Relaxed point defects in RuZnBe2 (P4/mmm)

Each is one defect in a periodic cell, named by the atoms that it adds and removes. Nearby atoms may have rearranged, and its site needn't be the most stable one. Unless it was free, the lattice is the bulk crystal's, which may come from another functional.

One Ru vacancy (Be32Ru15Zn16), relaxed in r2SCAN:
63
Lattice="0 7.4951 -6.0227 7.4951 0 -6.0227 0 -7.4951 -6.0227" pbc="T T T"
Be 5.663 0 -16.579
Be 5.599 0 -13.543
Zn 5.621 -1.874 -12.045
Ru 3.707 0 -12.045
Zn 5.621 1.874 -12.045
Be 0 -1.832 -10.556
Be 1.832 0 -10.556
Be 0 1.832 -10.556
Be 3.748 -5.624 -10.537
Be 1.871 -3.747 -10.537
Be 5.624 -3.748 -10.537
Be 3.747 -1.871 -10.537
Be 5.599 0 -10.548
Be 3.747 1.871 -10.537
Be 1.871 3.747 -10.537
Be 5.624 3.748 -10.537
Be 3.748 5.624 -10.537
Zn 5.634 -5.634 -9.058
Zn 1.861 -1.861 -9.058
Zn 1.861 1.861 -9.058
Zn 5.634 5.634 -9.058
Zn 1.861 -5.634 -9.01
Ru 3.748 -3.748 -9.034
Zn 5.634 -1.861 -9.01
Ru 0 0 -8.985
Ru 3.748 0 -9.034
Zn 5.634 1.861 -9.01
Ru 3.748 3.748 -9.034
Zn 1.861 5.634 -9.01
Be 3.747 -5.624 -7.531
Be 1.871 -3.748 -7.531
Be 5.624 -3.747 -7.531
Be 0 -1.896 -7.521
Be 3.748 -1.871 -7.531
Be 1.896 0 -7.521
Be 5.663 0 -7.512
Be 0 1.896 -7.521
Be 3.748 1.871 -7.531
Be 1.871 3.748 -7.531
Be 5.624 3.747 -7.531
Be 3.747 5.624 -7.531
Zn 1.877 -5.618 -6.023
Ru 0 -3.788 -6.023
Ru 3.748 -3.748 -6.023
Zn 1.874 -1.874 -6.023
Zn 5.618 -1.877 -6.023
Ru 0 0 -6.023
Ru 3.788 0 -6.023
Zn 1.874 1.874 -6.023
Zn 5.618 1.877 -6.023
Ru 3.748 3.748 -6.023
Ru 0 3.788 -6.023
Zn 1.877 5.618 -6.023
Be 0 -1.896 -4.525
Be 1.896 0 -4.525
Be 0 1.896 -4.525
Ru 0 0 -3.061
Ru 0 -3.748 -3.011
Ru 3.748 0 -3.011
Ru 0 3.748 -3.011
Be 0 -1.832 -1.489
Be 1.832 0 -1.489
Be 0 1.832 -1.489

One Be vacancy (Be31Ru16Zn16), relaxed in r2SCAN:
63
Lattice="0 7.4951 -6.0227 7.4951 0 -6.0227 0 -7.4951 -6.0227" pbc="T T T"
Ru 3.76 0.011 -15.056
Be 5.622 0.024 -13.563
Be 5.622 3.723 -13.563
Zn 5.614 -1.851 -12.059
Ru 3.735 0.011 -12.046
Zn 5.619 1.874 -12.041
Zn 5.724 -5.621 -11.93
Zn 1.771 1.874 -11.93
Be 3.757 -5.621 -10.54
Be 1.881 -3.75 -10.54
Be 5.639 -3.679 -10.54
Be 3.748 -1.874 -10.54
Be 1.856 -0.069 -10.54
Be 5.614 0.003 -10.54
Be 3.738 1.874 -10.54
Be 5.614 3.745 -10.54
Be 5.639 7.426 -10.54
Zn 5.724 -5.621 -9.15
Zn 1.771 1.874 -9.15
Ru 3.76 -3.759 -9.033
Zn 1.881 -1.897 -9.021
Zn 5.614 -1.851 -9.021
Ru 0 -0.05 -9.008
Ru 3.735 0.011 -9.033
Zn 5.619 1.874 -9.038
Ru 3.735 3.736 -9.033
Zn 5.614 5.598 -9.021
Be 0 1.874 -7.559
Be 1.873 -7.471 -7.516
Be 0 -5.621 -7.498
Be 3.748 -5.621 -7.528
Be 1.873 -3.772 -7.516
Be 0 -1.874 -7.528
Be 3.748 -1.874 -7.528
Be 1.873 0.024 -7.54
Be 5.622 0.024 -7.516
Be 3.748 1.874 -7.528
Be 1.873 3.723 -7.54
Be 5.622 3.723 -7.516
Be 3.748 5.621 -7.528
Ru 3.735 -3.759 -6.024
Ru 0 -3.697 -6.048
Zn 1.881 -1.851 -6.036
Zn 5.614 -1.897 -6.036
Ru 0 0.012 -6.019
Ru 3.76 0.011 -6.024
Zn 1.876 1.874 -6.018
Ru 0 3.735 -6.019
Ru 3.76 3.736 -6.024
Zn 1.881 5.598 -6.036
Ru 0 7.445 -6.048
Be 1.856 -3.679 -4.517
Be 0 -1.862 -4.517
Be 3.748 -1.874 -4.517
Be 1.881 0.003 -4.517
Be 0 1.874 -4.517
Be 0 5.61 -4.517
Ru 0 -3.697 -2.986
Zn 1.881 -1.851 -2.998
Ru 0 0.012 -3.015
Zn 1.876 1.874 -3.016
Ru 0 3.735 -3.015
Be 0 -1.874 -1.506

One Zn vacancy (Be32Ru16Zn15), relaxed in r2SCAN:
63
Lattice="0 7.4951 -6.0227 7.4951 0 -6.0227 0 -7.4951 -6.0227" pbc="T T T"
Be 7.489 -1.903 -16.516
Be 5.593 -0.006 -16.516
Be 7.489 -1.845 -13.598
Be 5.65 -0.006 -13.598
Be 1.874 0.114 -13.348
Be 3.633 1.874 -13.348
Ru 3.756 -3.739 -12.045
Ru 7.415 -3.667 -12.045
Zn 5.621 -1.874 -12.045
Ru 3.828 -0.08 -12.045
Ru 7.487 -0.009 -12.045
Zn 5.623 1.874 -12.045
Ru 7.487 3.756 -12.045
Be 1.874 0.114 -10.743
Be 3.633 1.874 -10.743
Be 5.593 -3.742 -10.493
Be 3.754 -1.903 -10.493
Be 7.489 -1.845 -10.493
Be 5.65 -0.006 -10.493
Be 5.65 3.754 -10.493
Be 3.754 5.65 -10.493
Ru 0.033 0.033 -9.064
Ru 3.714 0.033 -9.064
Zn 1.874 1.874 -9.081
Ru 0.033 3.714 -9.064
Ru 3.714 3.714 -9.064
Ru 3.714 -7.462 -9.004
Zn 1.874 -5.621 -8.988
Zn 5.621 -5.621 -9.034
Ru 0.033 -3.781 -9.004
Ru 3.714 -3.781 -9.004
Zn 1.874 -1.874 -9.034
Zn 5.621 -1.874 -9.034
Zn 5.621 1.874 -9.034
Zn 5.621 5.621 -9.034
Be 5.65 -3.742 -7.575
Be 7.489 -1.903 -7.575
Be 3.754 -1.845 -7.575
Be 5.593 -0.006 -7.575
Be 5.593 3.754 -7.575
Be 3.754 5.593 -7.575
Be 1.874 0.017 -7.528
Be 0.017 1.874 -7.528
Be 3.731 1.874 -7.528
Be 1.874 3.731 -7.528
Be 0.114 -5.621 -7.325
Be 1.874 -3.862 -7.325
Ru 3.828 -3.667 -6.023
Zn 1.874 -1.872 -6.023
Zn 5.621 -1.874 -6.023
Ru 7.415 -0.08 -6.023
Ru 3.756 -0.009 -6.023
Zn 1.874 1.874 -6.023
Zn 5.62 1.874 -6.023
Zn 1.874 5.62 -6.023
Be 0.114 -5.621 -4.72
Be 1.874 -3.862 -4.72
Be 1.874 0.017 -4.517
Be 0.017 1.874 -4.517
Be 3.731 1.874 -4.517
Be 1.874 3.731 -4.517
Zn 1.874 -1.874 -3.011
Ru 0.033 0.033 -2.982
